Relaxed point defects in Sr3Sc2Cu2Te2O5 (I4/mmm)

Each is one defect in a periodic cell, named by the atoms that it adds and removes. Nearby atoms may have rearranged, and its site needn't be the most stable one. Unless it was free, the lattice is the bulk crystal's, which may come from another functional.

O in place of one Cu atom (Cu17O46Sc18Sr27Te18, charge -3), loosely relaxed in r2SCAN:
126
Lattice="12.4669 0 0 0 12.4669 0 6.2334 6.2334 14.0274" pbc="T T T"
O 12.331 0.128 0.013
O 4.077 3.912 0.022
O 8.547 4.069 0.013
O 12.441 4.232 0.013
O 3.866 8.129 0.038
O 12.465 8.155 0.019
Sr 2.007 2.081 0.072
Sr 6.164 2.138 0.06
Sr 10.348 6.151 0.052
Sr 10.349 10.52 0.05
Sr 10.383 2.079 0.311
Sc 4.101 8.29 1.941
Sc 8.399 8.31 1.906
Sc 4.132 12.546 1.911
Sc 4.129 4.14 1.98
Sc 8.334 4.164 1.988
Sc 12.465 4.176 2.013
O 6.244 8.286 1.958
Sc 12.447 8.297 1.992
O 4.116 10.416 2
O 8.325 10.38 2.039
O 6.217 12.473 1.985
Sc 8.313 12.482 1.977
Sc 12.467 12.488 1.997
O 6.232 4.16 2.054
O 8.345 6.248 2.108
O 12.475 10.387 2.083
O 2.08 12.523 2.138
O 8.317 2.085 2.208
O 12.478 2.105 2.176
O 2.078 4.156 2.245
O 4.169 6.218 2.21
O 10.393 12.473 2.242
O 10.406 4.17 2.25
O 12.474 6.241 2.282
O 2.056 8.317 2.291
O 4.17 2.103 2.393
O 10.418 8.317 2.386
Sr 6.176 10.335 3.493
Sr 6.26 6.25 3.623
Sr 6.259 2.114 3.715
Sr 2.079 6.241 3.736
Sr 2.082 10.425 3.651
Sr 10.415 10.416 3.726
Sr 2.075 2.124 3.774
Sr 10.427 6.235 3.784
Sr 10.351 2.054 3.967
Te 8.087 12.252 5.089
Te 8.3 4.287 5.245
Te 12.586 12.481 5.244
Te 4.24 4.181 5.413
Te 4.187 8.343 5.355
Te 8.301 8.323 5.355
Te 12.472 8.406 5.434
Te 4.172 12.471 5.359
Te 12.585 4.274 5.474
O 9.937 14.103 6.286
Cu 8.083 14.508 6.74
Cu 10.355 12.249 6.764
Cu 8.332 10.433 6.944
Cu 11.194 15.38 6.935
Cu 6.412 4.164 6.974
Cu 4.159 6.269 7.006
Cu 8.275 6.261 7.006
Cu 6.261 8.267 7.003
Cu 14.577 8.263 6.982
Cu 4.16 10.441 7.004
Cu 12.461 10.597 6.977
Cu 14.554 12.432 6.993
Cu 6.303 12.465 6.964
Cu 4.083 14.54 7.048
Cu 14.689 4.12 7.067
Cu 12.463 6.382 7.076
Cu 10.353 8.224 7.051
Te 10.365 6.148 8.631
Te 6.23 6.218 8.641
Te 6.261 10.391 8.591
Te 10.394 10.443 8.572
Te 14.538 10.368 8.615
Te 6.293 14.55 8.57
Te 14.465 14.51 8.633
Te 14.566 6.234 8.654
Te 10.476 14.611 9.192
Sr 8.322 8.32 10.278
Sr 12.461 8.313 10.294
Sr 16.647 8.334 10.312
Sr 8.334 12.488 10.314
Sr 16.632 12.478 10.26
Sr 16.628 16.605 10.289
Sr 12.499 12.435 10.41
Sr 8.304 16.634 10.379
Sr 12.52 16.679 10.37
O 10.399 8.347 11.628
O 16.664 14.542 11.645
O 16.642 6.226 11.693
O 14.557 8.326 11.713
O 16.645 10.426 11.717
O 8.301 6.254 11.838
O 6.262 8.336 11.771
O 8.311 10.416 11.802
O 6.264 12.47 11.765
O 12.485 6.251 11.925
O 12.485 10.365 11.923
O 14.57 12.462 11.861
O 8.284 14.567 11.912
O 6.236 16.631 11.906
O 14.567 16.64 11.884
O 10.434 12.436 11.99
Sc 6.213 6.272 12.085
Sc 10.368 6.321 12.098
Sc 14.603 6.294 12.067
Sc 6.225 10.395 12.061
Sc 10.37 10.361 12.094
Sc 14.591 10.367 12.09
Sc 6.206 14.533 12.076
Sc 14.633 14.54 12.104
Sc 10.399 14.564 12.1
O 10.399 16.684 12.227
O 12.521 14.567 12.263
Sr 8.232 12.528 13.934
Sr 12.485 16.673 13.932
O 14.782 6.316 14.022
O 10.324 6.716 14.02
Sr 12.318 12.559 14.012
O 15.029 14.531 14.019
Sr 8.324 16.483 13.99

O in place of one Cu atom (Cu17O46Sc18Sr27Te18, charge -2, atomic moments summing to 0.7 μB), loosely relaxed in r2SCAN:
126
Lattice="12.4669 0 0 0 12.4669 0 6.2334 6.2334 14.0274" pbc="T T T"
O 12.468 0.207 0.012
Sr 2.012 2.015 0.015
O 0.146 3.923 0.021
O 8.213 4.412 0.015
O 8.261 8.215 0.024
O 0.229 8.441 0.026
Sr 10.245 6.254 0.079
Sr 10.52 2.069 0.192
Sr 10.422 10.329 0.233
Sc 4.162 4.194 1.933
Sc 4.15 8.282 1.949
Sc 4.188 12.47 1.911
Sc 12.485 4.146 1.988
Sc 8.296 4.179 1.973
Sc 8.297 8.308 2
O 10.406 8.275 2.046
Sc 12.494 8.312 1.983
O 2.11 12.488 2.009
Sc 8.275 12.464 1.952
O 10.367 12.474 2.016
Sc 12.492 12.476 1.987
O 4.175 2.102 2.088
O 8.298 2.091 2.121
O 10.393 4.19 2.067
O 12.49 6.229 2.128
O 4.156 10.378 2.103
O 2.096 4.159 2.234
O 6.227 4.186 2.243
O 6.219 8.304 2.212
O 8.342 10.387 2.216
O 12.43 10.408 2.193
O 12.436 2.072 2.307
O 4.138 6.243 2.315
O 8.342 6.248 2.317
O 2.09 8.304 2.284
O 6.23 12.471 2.29
Sr 2.083 2.097 3.698
Sr 6.209 2.102 3.685
Sr 2.069 6.216 3.748
Sr 6.221 6.236 3.725
Sr 10.425 6.212 3.713
Sr 2.085 10.38 3.666
Sr 6.212 10.387 3.686
Sr 10.374 1.98 3.85
Sr 10.401 10.539 3.881
Te 4.101 12.48 5.226
O 10.599 12.512 5.153
Te 4.159 4.147 5.43
Te 12.458 4.083 5.398
Te 8.307 4.168 5.376
Te 4.158 8.342 5.43
Te 8.314 8.314 5.365
Te 12.445 8.271 5.394
Te 12.886 12.456 5.532
Te 7.838 12.488 5.561
Cu 6.248 4.168 7.022
Cu 10.372 4.162 7.018
Cu 14.525 4.168 7.025
Cu 12.546 6.131 6.995
Cu 4.187 6.242 7.032
Cu 8.356 6.242 7.006
Cu 6.257 8.348 7.017
Cu 10.35 8.353 7.015
Cu 14.523 8.363 7.01
Cu 8.354 10.356 7.014
Cu 12.641 10.355 6.992
Cu 4.161 10.468 7.003
Cu 4.141 14.518 7.028
Cu 9.946 12.556 7.066
Cu 8.346 14.624 7.066
Cu 5.769 12.498 7.181
Cu 14.891 12.526 7.225
Te 6.272 6.253 8.641
Te 10.416 6.267 8.622
Te 14.589 6.274 8.644
Te 10.468 10.444 8.559
Te 10.467 14.574 8.611
Te 6.23 10.396 8.671
Te 14.627 10.376 8.714
Te 6.217 14.591 8.682
Te 14.576 14.62 8.702
Sr 12.504 12.504 10.231
Sr 8.356 8.343 10.317
Sr 12.485 8.352 10.304
Sr 8.337 12.501 10.253
Sr 8.349 16.632 10.31
Sr 12.482 16.624 10.278
Sr 16.645 8.323 10.398
Sr 16.651 12.506 10.391
Sr 16.643 16.636 10.404
O 12.488 6.25 11.665
O 6.282 8.322 11.736
O 10.411 12.492 11.685
O 8.338 10.417 11.766
O 12.482 10.446 11.782
O 14.564 12.494 11.772
O 8.327 14.574 11.769
O 14.526 16.629 11.849
O 6.287 16.66 11.848
O 8.355 6.267 11.9
O 16.621 6.258 11.869
O 10.435 8.347 11.856
O 14.514 8.337 11.921
O 16.643 10.411 11.918
O 6.281 12.477 11.923
O 12.473 14.552 11.859
O 10.411 16.63 11.87
Sc 10.437 6.253 12.036
Sc 10.407 10.44 12.032
Sc 10.396 14.531 12.012
O 16.655 14.565 11.976
Sc 14.54 6.241 12.071
Sc 6.25 6.259 12.083
Sc 6.266 10.384 12.093
Sc 14.548 10.421 12.086
Sc 6.269 14.568 12.102
Sc 14.554 14.556 12.074
Sr 12.478 12.462 13.941
Sr 12.471 16.666 13.944
O 10.69 6.236 13.987
Sr 12.49 8.211 13.999
O 10.395 10.645 13.999
Sr 8.316 12.479 14.007
O 10.268 14.419 14.002
Sr 8.359 16.528 13.997
O 14.264 18.64 14.022

O in place of one Sc atom (Cu18O46Sc17Sr27Te18, charge -3), loosely relaxed in r2SCAN:
126
Lattice="12.4669 0 0 0 12.4669 0 6.2334 6.2334 14.0274" pbc="T T T"
Sr 10.698 1.771 0.147
Sr 10.7 10.695 0.141
Sr 1.78 1.772 0.151
Sr 6.234 6.239 0.206
Sr 1.774 10.698 0.152
O 12.47 2.269 1.861
Sc 12.466 4.278 1.883
Sc 12.467 8.179 1.885
O 12.466 10.19 1.86
O 2.272 12.467 1.869
Sc 4.283 12.461 1.888
Sc 8.181 12.461 1.88
O 10.194 12.464 1.854
Sc 4.152 4.149 1.96
Sc 8.314 4.147 1.956
Sc 4.151 8.318 1.963
Sc 8.314 8.32 1.96
O 8.266 2.086 2.149
O 2.089 4.19 2.148
O 10.375 4.194 2.145
O 10.376 8.266 2.148
O 4.197 2.086 2.151
O 2.088 8.265 2.155
O 4.184 10.377 2.17
O 8.283 10.377 2.171
O 6.233 4.182 2.296
O 4.187 6.232 2.281
O 8.28 6.233 2.278
O 6.233 8.279 2.291
O 12.463 6.228 2.514
O 6.232 12.464 2.515
Sr 10.607 1.853 3.446
Sr 1.851 1.849 3.464
Sr 1.852 10.608 3.459
Sr 10.611 10.61 3.458
Sr 6.234 2.121 3.717
Sr 2.123 6.223 3.707
Sr 10.334 6.227 3.71
Sr 6.236 10.337 3.709
Sr 6.235 6.227 3.76
O 12.456 12.476 4.113
Te 12.452 4.113 5.29
Te 12.461 8.33 5.301
Te 4.138 12.452 5.3
Te 8.359 12.463 5.304
Te 4.097 4.09 5.404
Te 8.346 4.107 5.389
Te 4.112 8.333 5.378
Te 8.354 8.349 5.396
Te 12.479 12.468 6.121
Cu 10.441 4.161 6.993
Cu 14.446 4.168 6.995
Cu 6.226 4.267 6.958
Cu 4.264 6.221 6.958
Cu 8.213 6.231 6.958
Cu 12.449 6.213 6.986
Cu 6.231 8.213 6.951
Cu 10.443 8.347 6.996
Cu 14.489 8.348 6.982
Cu 4.138 10.41 6.969
Cu 8.342 10.448 6.998
Cu 6.25 12.457 6.997
Cu 4.164 14.452 6.999
Cu 8.34 14.477 6.989
Cu 12.453 10.083 7.136
Cu 14.854 12.476 7.142
Cu 10.105 12.494 7.156
Cu 12.447 14.841 7.153
Te 10.337 6.247 8.587
Te 14.583 6.253 8.571
Te 6.227 10.34 8.579
Te 6.241 14.589 8.578
Te 6.236 6.236 8.725
Te 10.351 10.362 8.686
Te 14.581 10.36 8.67
Te 10.343 14.597 8.691
Te 14.588 14.595 8.66
Sr 12.468 8.33 10.261
Sr 8.325 12.472 10.258
Sr 12.466 12.477 10.324
Sr 16.609 12.468 10.259
Sr 12.465 16.616 10.25
Sr 8.333 8.344 10.432
Sr 16.595 8.343 10.43
Sr 8.335 16.601 10.434
Sr 16.596 16.603 10.424
O 12.464 6.236 11.509
O 6.233 12.469 11.506
O 12.467 10.387 11.698
O 10.38 12.472 11.715
O 14.552 12.471 11.708
O 12.466 14.564 11.707
O 10.438 8.323 11.813
O 14.493 8.322 11.81
O 8.32 10.446 11.816
O 16.611 10.442 11.817
O 8.319 14.495 11.812
O 16.613 14.498 11.811
O 10.44 16.618 11.813
O 14.491 16.618 11.802
O 8.358 6.238 11.895
O 16.572 6.239 11.903
O 6.23 8.364 11.902
O 6.231 16.576 11.902
Sc 6.233 6.236 11.978
Sc 10.472 6.237 12.055
Sc 14.455 6.236 12.055
Sc 10.414 10.414 12.071
Sc 14.519 10.414 12.069
Sc 6.232 10.479 12.057
Sc 6.233 14.46 12.055
Sc 10.409 14.529 12.068
Sc 14.524 14.529 12.067
O 6.24 6.234 13.871
O 10.858 6.225 13.971
O 14.051 6.224 13.967
Sr 12.46 8.38 13.99
O 10.579 10.562 14.023
O 14.354 10.563 14.02
O 6.233 10.877 13.971
Sr 8.376 12.466 13.986
Sr 16.557 12.469 13.987
O 6.236 14.06 13.969
O 10.572 14.384 14.022
O 14.361 14.384 14.021
Sr 12.459 16.551 13.953

O in place of one Sc atom (Cu18O46Sc17Sr27Te18, charge -5), relaxed in r2SCAN:
126
Lattice="12.4669 0 0 0 12.4669 0 6.2334 6.2334 14.0274" pbc="T T T"
Sr 6.255 2.177 0.001
Sr 10.29 6.253 -0.001
Sr 1.774 1.795 0.116
Sr 1.776 10.667 0.129
Sr 10.649 1.797 0.155
Sr 6.228 6.231 0.238
Sr 10.642 10.67 0.168
O 2.327 12.471 1.727
O 12.462 2.325 1.754
O 12.459 10.145 1.773
Sc 4.315 12.465 1.847
O 10.15 12.477 1.799
Sc 12.466 4.312 1.856
Sc 12.464 8.155 1.855
Sc 8.316 8.318 1.949
Sc 8.159 12.465 1.865
O 8.189 2.097 2.047
Sc 4.147 4.146 1.954
Sc 8.316 4.15 1.951
O 10.368 8.182 2.042
Sc 4.148 8.322 1.95
O 4.262 2.092 2.087
O 2.093 4.244 2.098
O 10.37 4.254 2.082
O 2.095 8.2 2.057
O 4.243 10.373 2.095
O 8.221 10.368 2.073
O 6.23 4.203 2.309
O 4.199 6.233 2.302
O 8.257 6.233 2.309
O 6.231 8.268 2.31
O 12.467 6.233 2.567
O 6.236 12.457 2.565
Sr 1.732 1.727 3.442
Sr 10.799 1.703 3.493
Sr 1.719 10.778 3.455
Sr 10.805 10.802 3.505
O 12.515 12.488 3.587
Sr 6.231 2.116 3.716
Sr 2.122 6.232 3.72
Sr 10.341 6.233 3.718
Sr 6.233 10.341 3.722
Sr 6.227 6.234 3.775
Te 12.458 4.119 5.321
Te 12.466 8.379 5.304
Te 4.099 12.464 5.302
Te 8.365 12.463 5.317
Te 4.103 4.101 5.402
Te 8.35 4.107 5.393
Te 4.1 8.355 5.406
Te 8.358 8.354 5.404
Te 12.443 12.474 6.423
Cu 10.444 4.159 7.001
Cu 14.461 4.153 6.995
Cu 6.229 4.272 6.954
Cu 4.283 6.223 6.951
Cu 8.184 6.22 6.952
Cu 12.448 6.274 6.993
Cu 6.224 8.175 6.954
Cu 10.474 8.344 6.995
Cu 14.45 8.343 7.001
Cu 4.161 10.469 6.996
Cu 8.346 10.462 7.001
Cu 6.228 12.45 6.975
Cu 4.157 14.455 6.998
Cu 8.339 14.472 6.985
Cu 12.47 10.042 7.299
Cu 10.015 12.48 7.32
Cu 14.901 12.466 7.265
Cu 12.456 14.922 7.283
Te 10.322 6.246 8.58
Te 14.594 6.241 8.573
Te 6.241 10.321 8.575
Te 6.241 14.59 8.573
Te 10.28 10.278 8.749
Te 14.66 10.287 8.733
Te 14.647 14.648 8.724
Te 10.276 14.667 8.742
Te 6.23 6.225 8.752
Sr 12.461 12.465 10.149
Sr 12.464 8.325 10.261
Sr 8.323 12.462 10.263
Sr 16.61 12.463 10.255
Sr 12.463 16.613 10.251
Sr 8.323 8.319 10.467
Sr 16.602 8.326 10.462
Sr 8.323 16.608 10.469
Sr 16.6 16.597 10.46
O 12.464 6.234 11.464
O 6.233 12.463 11.465
O 14.542 12.466 11.646
O 12.464 14.546 11.642
O 12.465 10.385 11.658
O 10.384 12.465 11.662
O 10.433 8.316 11.843
O 14.491 8.321 11.845
O 8.318 10.431 11.842
O 16.613 10.436 11.838
O 8.32 14.493 11.847
O 16.61 14.486 11.841
O 10.436 16.615 11.842
O 14.487 16.609 11.834
O 8.356 6.229 11.949
O 16.562 6.228 11.909
O 6.229 8.358 11.934
O 6.229 16.564 11.924
Sc 6.215 6.225 12.026
Sc 14.5 14.501 12.046
Sc 10.498 6.234 12.08
Sc 14.437 6.232 12.061
Sc 10.427 10.426 12.058
Sc 14.504 10.433 12.052
Sc 6.231 10.495 12.073
Sc 6.231 14.434 12.066
Sc 10.431 14.507 12.052
O 6.203 6.225 13.899
O 10.991 6.228 13.96
O 14.014 6.217 13.958
O 10.601 10.599 14.015
O 14.33 10.61 14.01
O 6.238 10.96 13.961
Sr 8.409 12.487 14.023
O 6.237 13.981 13.956
O 10.614 14.336 14.01
O 14.317 14.333 14.007
Sr 12.481 16.519 14.012

O in place of one Sc atom (Cu18O46Sc17Sr27Te18, charge -4, atomic moments summing to 0.7 μB), loosely relaxed in r2SCAN:
126
Lattice="12.4669 0 0 0 12.4669 0 6.2334 6.2334 14.0274" pbc="T T T"
Sr 1.764 1.779 0.122
Sr 10.66 1.785 0.146
Sr 1.764 10.675 0.131
Sr 6.227 6.233 0.228
Sr 10.656 10.676 0.155
O 12.461 2.29 1.801
O 12.458 10.18 1.816
O 2.287 12.468 1.788
O 10.179 12.473 1.829
Sc 12.468 4.296 1.869
Sc 12.467 8.175 1.871
Sc 4.294 12.468 1.864
Sc 8.174 12.467 1.877
Sc 4.146 4.147 1.96
Sc 8.32 4.153 1.958
Sc 4.148 8.327 1.957
Sc 8.318 8.321 1.957
O 4.223 2.089 2.137
O 8.231 2.093 2.103
O 2.088 4.215 2.143
O 10.377 4.224 2.13
O 2.09 8.242 2.116
O 10.376 8.225 2.099
O 4.217 10.382 2.144
O 8.251 10.378 2.125
O 6.232 4.193 2.3
O 4.189 6.236 2.294
O 8.272 6.236 2.302
O 6.232 8.281 2.303
O 12.467 6.235 2.533
O 6.234 12.464 2.532
Sr 1.796 1.799 3.454
Sr 10.691 1.792 3.476
Sr 1.791 10.687 3.46
Sr 10.691 10.697 3.484
Sr 6.226 2.118 3.723
Sr 2.119 6.23 3.724
Sr 10.348 6.232 3.725
Sr 6.231 10.349 3.729
Sr 6.231 6.237 3.77
O 12.481 12.477 3.798
Te 12.464 4.11 5.326
Te 12.467 8.375 5.304
Te 4.093 12.469 5.314
Te 8.362 12.466 5.311
Te 4.108 4.108 5.4
Te 8.348 4.106 5.383
Te 4.101 8.357 5.398
Te 8.363 8.363 5.397
Te 12.462 12.469 6.162
Cu 8.196 6.224 6.939
Cu 6.227 8.193 6.942
Cu 10.436 4.139 6.992
Cu 14.474 4.137 6.992
Cu 6.238 4.264 6.958
Cu 4.268 6.236 6.957
Cu 12.45 6.267 6.99
Cu 10.472 8.33 7
Cu 14.458 8.343 6.996
Cu 4.156 10.463 7.001
Cu 8.34 10.463 7
Cu 6.232 12.452 6.974
Cu 4.146 14.466 6.993
Cu 8.345 14.477 6.983
Cu 12.461 10.087 7.225
Cu 10.079 12.461 7.225
Cu 14.847 12.462 7.225
Cu 12.459 14.851 7.223
Te 10.326 6.236 8.577
Te 14.586 6.235 8.573
Te 6.245 10.33 8.577
Te 6.238 14.582 8.572
Te 6.234 6.232 8.736
Te 10.321 10.318 8.71
Te 14.616 10.32 8.703
Te 10.315 14.614 8.705
Te 14.621 14.617 8.699
Sr 12.464 12.465 10.234
Sr 12.462 8.327 10.26
Sr 8.328 12.461 10.259
Sr 16.61 12.462 10.258
Sr 12.462 16.611 10.253
Sr 16.599 8.332 10.448
Sr 16.598 16.595 10.444
Sr 8.33 8.328 10.453
Sr 8.332 16.6 10.45
O 12.464 6.235 11.484
O 6.236 12.463 11.483
O 12.467 10.387 11.679
O 10.386 12.467 11.683
O 14.544 12.468 11.67
O 12.467 14.548 11.669
O 10.436 8.319 11.821
O 14.49 8.323 11.831
O 8.321 10.435 11.821
O 16.614 10.439 11.821
O 8.323 14.491 11.825
O 16.613 14.487 11.827
O 10.439 16.616 11.82
O 14.487 16.611 11.82
O 8.353 6.23 11.936
O 16.566 6.23 11.899
O 6.229 8.355 11.926
O 6.232 16.568 11.91
Sc 6.219 6.226 12.002
Sc 10.487 6.235 12.072
Sc 14.444 6.234 12.057
Sc 10.421 10.42 12.069
Sc 14.514 10.426 12.065
Sc 6.234 10.486 12.068
Sc 6.234 14.442 12.06
Sc 10.424 14.516 12.062
Sc 14.511 14.512 12.059
O 6.206 6.223 13.891
O 10.946 6.233 13.967
O 14.042 6.222 13.967
Sr 12.489 8.401 14.015
O 10.584 10.582 14.024
O 14.347 10.593 14.02
O 6.241 10.929 13.968
Sr 8.401 12.485 14.007
Sr 16.537 12.486 14.012
O 6.243 14.022 13.965
O 10.592 14.356 14.019
O 14.338 14.352 14.017
Sr 12.48 16.534 13.996

Te in place of one Sr atom (Cu18O45Sc18Sr26Te19, charge +2), loosely relaxed in r2SCAN:
126
Lattice="12.4669 0 0 0 12.4669 0 6.2334 6.2334 14.0274" pbc="T T T"
O 8.135 0.001 0
O 0.007 4.33 0.002
O 0.004 8.138 0.001
O 4.332 12.463 0.002
O 12.467 12.468 0.008
Sr 1.993 1.991 0.087
Sr 10.475 1.985 0.079
Sr 1.992 10.47 0.081
Sr 10.481 10.473 0.072
Sr 6.236 1.973 0.159
Sr 1.979 6.23 0.161
Sr 10.493 6.232 0.158
Sr 6.232 10.486 0.152
Sr 6.229 6.231 0.287
Sc 8.293 8.293 1.949
Sc 4.17 4.17 1.962
Sc 8.292 4.169 1.954
Sc 12.465 4.172 1.981
Sc 4.169 8.291 1.958
Sc 12.465 8.292 1.982
Sc 4.172 12.465 1.982
Sc 8.293 12.464 1.981
Sc 12.467 12.466 1.998
O 4.164 2.085 2.146
O 8.298 2.085 2.149
O 12.466 2.085 2.11
O 10.378 4.164 2.145
O 10.378 8.297 2.144
O 4.166 10.378 2.146
O 8.295 10.378 2.146
O 12.466 10.38 2.108
O 2.085 12.463 2.11
O 10.381 12.465 2.105
O 2.085 4.164 2.154
O 2.085 8.3 2.15
O 6.231 4.169 2.266
O 4.169 6.232 2.266
O 8.292 6.232 2.258
O 12.467 6.232 2.253
O 6.232 8.295 2.257
O 6.232 12.465 2.252
Sr 2.101 2.099 3.704
Sr 10.365 2.101 3.699
Sr 10.361 6.232 3.748
Sr 2.102 10.367 3.702
Sr 10.364 10.367 3.695
Sr 6.227 2.101 3.754
Sr 2.102 6.231 3.755
Sr 6.233 6.234 3.809
Sr 6.231 10.365 3.753
Te 12.462 12.467 5.317
Te 4.16 4.161 5.411
Te 8.309 4.156 5.404
Te 12.463 4.153 5.372
Te 4.157 8.311 5.402
Te 8.321 8.327 5.405
Te 12.478 8.313 5.362
Te 4.151 12.463 5.378
Te 8.313 12.475 5.36
Cu 10.387 4.112 7.02
Cu 14.535 4.132 7.028
Cu 6.242 4.22 7.034
Cu 4.238 6.245 7.029
Cu 8.256 6.248 7.014
Cu 12.453 6.244 7.014
Cu 6.248 8.253 7.014
Cu 10.424 8.354 7.007
Cu 14.539 8.351 7.011
Cu 4.117 10.387 7.018
Cu 8.355 10.429 7.01
Cu 12.464 10.401 6.973
Cu 6.244 12.452 7.011
Cu 10.398 12.459 6.973
Cu 14.519 12.455 6.978
Cu 4.14 14.536 7.026
Cu 8.352 14.538 7.013
Cu 12.457 14.53 6.981
Te 10.366 6.233 8.609
Te 14.568 6.244 8.607
Te 6.237 10.363 8.606
Te 10.41 10.41 8.613
Te 14.52 10.409 8.611
Te 10.411 14.516 8.615
Te 14.525 14.518 8.607
Te 6.244 14.561 8.611
Te 6.24 6.232 8.72
Sr 12.465 8.305 10.219
Sr 8.31 12.464 10.222
Sr 16.626 12.467 10.216
Sr 12.468 16.621 10.22
Sr 8.325 8.323 10.339
Sr 16.613 8.322 10.338
Sr 8.325 16.611 10.334
Sr 16.615 16.611 10.333
Te 12.467 12.463 10.632
O 12.464 10.649 11.557
O 10.653 12.465 11.556
O 14.283 12.465 11.554
O 12.465 14.277 11.555
O 12.468 6.232 11.668
O 6.232 12.467 11.671
O 10.468 8.349 11.847
O 14.467 8.348 11.839
O 8.349 10.466 11.839
O 16.583 10.467 11.847
O 8.349 14.468 11.837
O 16.585 14.466 11.844
O 10.465 16.583 11.84
O 14.471 16.584 11.838
O 8.342 6.233 11.892
O 16.596 6.235 11.897
O 6.233 8.339 11.895
O 6.235 16.594 11.895
Sc 6.238 6.234 12.058
Sc 10.444 6.233 12.062
Sc 14.493 6.233 12.059
Sc 6.235 10.442 12.061
Sc 10.359 10.361 12.067
Sc 14.569 10.36 12.061
Sc 6.236 14.492 12.059
Sc 10.361 14.57 12.061
Sc 14.57 14.571 12.057
O 14.374 10.543 13.999
O 10.538 10.551 14.006
O 10.536 14.386 14.002
O 14.383 14.385 13.996

Te in place of one Sr atom (Cu18O45Sc18Sr26Te19, charge -2), loosely relaxed in r2SCAN:
126
Lattice="12.4669 0 0 0 12.4669 0 6.2334 6.2334 14.0274" pbc="T T T"
Sr 6.252 1.534 0.017
Sr 1.994 1.913 -0.001
O 9.387 4.142 0.001
Te 6.237 4.726 -0.001
O 0.063 8.456 0.001
O 3.986 8.599 0.001
Sr 6.203 10.08 0.016
Sr 2.118 10.353 0.017
O 4.11 12.392 0.002
Sc 3.956 4.166 1.796
Sc 8.516 4.176 1.796
Sc 4.141 8.262 1.941
Sc 8.312 8.27 1.925
Sc 12.47 4.143 1.977
Sc 12.477 8.351 1.992
Sc 4.128 12.424 1.99
Sc 8.342 12.406 1.99
Sc 12.464 12.418 1.982
O 12.467 2.048 2.109
O 4.126 2.089 2.127
O 8.349 2.086 2.092
O 12.463 6.261 2.14
O 6.237 4.214 2.226
O 4.011 6.215 2.245
O 6.226 8.374 2.207
O 10.4 8.352 2.17
O 2.072 12.443 2.217
O 10.395 12.44 2.233
O 6.237 12.494 2.154
O 8.448 6.225 2.25
O 2.07 8.335 2.253
O 4.15 10.381 2.295
O 8.314 10.377 2.333
O 12.475 10.388 2.333
O 2.009 4.131 2.513
O 10.46 4.137 2.516
Sr 6.235 6.218 3.543
Sr 6.237 2.147 3.593
Sr 2.075 2.053 3.735
Sr 10.392 2.052 3.731
Sr 10.407 6.23 3.748
Sr 6.229 10.361 3.723
Sr 10.376 10.351 3.746
Sr 2.058 6.22 3.763
Sr 2.095 10.354 3.754
Te 4.177 4.121 5.42
Te 8.289 4.125 5.398
Te 4.161 8.24 5.394
Te 8.3 8.244 5.389
Te 12.457 8.26 5.403
Te 4.161 12.447 5.357
Te 12.471 12.424 5.372
Te 8.298 12.452 5.365
Te 12.46 4.1 5.457
Cu 6.244 4.267 7.014
Cu 10.35 4.269 7.03
Cu 14.555 4.286 7.036
Cu 4.143 6.145 7.038
Cu 8.323 6.149 7.033
Cu 12.463 6.154 7.032
Cu 6.233 8.362 6.998
Cu 14.549 8.444 6.999
Cu 10.362 8.45 7.007
Cu 4.124 10.312 6.986
Cu 8.355 10.319 6.986
Cu 12.462 10.315 6.997
Cu 6.217 12.618 6.965
Cu 10.389 12.565 6.987
Cu 14.555 12.56 6.998
Cu 12.464 14.432 7.023
Cu 4.131 14.477 7.009
Cu 8.335 14.493 6.992
Te 6.235 10.468 8.54
Te 6.234 6.307 8.649
Te 10.415 10.482 8.62
Te 14.524 10.477 8.616
Te 6.238 14.622 8.617
Te 10.398 14.602 8.628
Te 14.533 14.601 8.633
Te 10.404 6.342 8.655
Te 14.527 6.353 8.658
Sr 8.309 8.355 10.282
Sr 16.627 8.357 10.29
Sr 8.291 12.528 10.26
Sr 16.644 12.535 10.273
Sr 8.328 16.661 10.277
Sr 12.462 16.667 10.313
Sr 16.611 16.656 10.278
Sr 12.469 8.444 10.444
Sr 12.464 12.516 10.482
O 8.242 10.429 11.507
O 16.693 10.436 11.514
O 6.237 16.662 11.69
O 10.378 16.657 11.727
O 14.553 16.655 11.688
O 8.305 6.27 11.804
O 16.628 6.266 11.792
O 12.468 10.51 11.802
O 10.242 12.494 11.788
O 14.682 12.502 11.774
O 8.302 14.621 11.766
O 12.458 14.659 11.82
O 12.468 6.313 11.87
O 6.234 8.322 11.913
O 10.352 8.363 11.891
O 14.587 8.363 11.931
O 6.231 12.535 11.893
O 16.637 14.635 11.852
Sc 6.233 6.22 12.04
Sc 10.361 6.228 12.044
Sc 14.573 6.213 12.034
Sc 6.238 10.413 12.042
Sc 6.246 14.624 12.037
Sc 10.37 14.541 12.084
Sc 14.545 14.547 12.088
Sc 10.186 10.435 12.226
Sc 14.747 10.448 12.234
Sr 16.659 8.131 14.023
O 9.321 10.358 14.025
O 6.239 10.529 14.024
Sr 8.156 12.549 14.023
Sr 16.853 12.518 14.022
O 14.626 14.894 14.024
Sr 16.576 16.547 14.026
O 6.231 18.59 14.024
O 14.607 18.599 14.025
